Relaxed point defects in Mg2Pt6B (P4/mmm)

Each is one defect in a periodic cell, named by the atoms that it adds and removes. Nearby atoms may have rearranged, and its site needn't be the most stable one. Unless it was free, the lattice is the bulk crystal's, which may come from another functional.

One interstitial Na atom (B8Mg16NaPt48), relaxed in r2SCAN with the lattice free:
73
Lattice="-8.2947 0 -7.8723 0 -8.2947 7.8722 -16.5894 16.5895 -15.7445" pbc="T T T"
Pt -22.815 14.504 -21.546
Pt -20.747 14.523 -19.688
Mg -20.631 12.437 -17.889
B -18.678 10.346 -15.779
B -18.678 14.528 -15.779
Pt -22.707 8.299 -15.654
Pt -18.762 8.28 -15.654
Pt -20.744 10.262 -15.654
Pt -16.587 10.376 -15.731
Pt -18.649 12.437 -15.731
Pt -16.587 14.498 -15.731
Pt -18.611 6.167 -13.673
Pt -14.563 6.167 -13.673
Mg -16.587 8.305 -13.709
Pt -18.655 10.37 -13.674
Pt -14.52 10.37 -13.674
Mg -16.587 12.437 -13.688
Mg -20.735 8.29 -13.643
Pt -18.76 4.142 -11.79
Pt -14.415 4.142 -11.79
Pt -16.587 6.315 -11.79
Pt -18.674 8.302 -11.816
Pt -14.501 8.302 -11.816
Pt -16.587 10.329 -11.841
Pt -12.452 10.351 -11.816
Pt -14.479 12.437 -11.841
Mg -12.544 4.142 -10.017
Pt -18.677 6.232 -9.961
Pt -14.498 6.232 -9.961
Mg -16.587 8.186 -10.017
Pt -14.518 10.368 -9.967
Mg -16.587 4.142 -9.911
Mg -12.44 8.29 -9.921
Pt -10.824 4.142 -8.156
B -14.497 2.052 -7.907
B -10.257 2.178 -7.857
Pt -14.526 4.142 -7.859
B -10.257 6.107 -7.857
B -14.497 6.233 -7.907
Pt -14.412 -0.014 -7.782
Pt -10.468 0.004 -7.782
Pt -12.431 1.967 -7.782
Pt -12.431 6.317 -7.782
Na -8.293 4.142 -7.475
Pt -10.36 -2.085 -5.802
Mg -12.44 -0.005 -5.771
Mg -8.293 -0.02 -5.837
Pt -10.317 2.118 -5.801
Pt -6.268 2.118 -5.801
Mg -12.455 4.142 -5.837
Mg -8.293 4.142 -5.141
Pt -8.293 -2.044 -3.969
Pt -12.428 -2.066 -3.943
Pt -10.379 -0.017 -3.943
Pt -6.206 -0.017 -3.943
Pt -8.293 1.97 -3.918
Mg -8.293 -4.152 -2.342
Pt -10.362 -2.083 -2.095
Pt -6.224 -2.083 -2.095
Mg -8.293 0.099 -2.144
Pt -10.382 2.053 -2.089
Pt -6.203 2.053 -2.089
Mg -4.145 -0.005 -2.049
Pt -8.293 -6.684 -0.284
Pt -5.761 -4.152 -0.284
Pt -8.293 -1.621 -0.284
B -6.328 -6.117 0.015
B -6.328 -2.188 0.015
Pt -4.155 -1.977 0.09
Mg -4.13 -4.152 2.035
Pt -4.133 -6.239 3.929
Pt -2.106 -4.152 3.903
Pt -2.067 -6.221 5.777
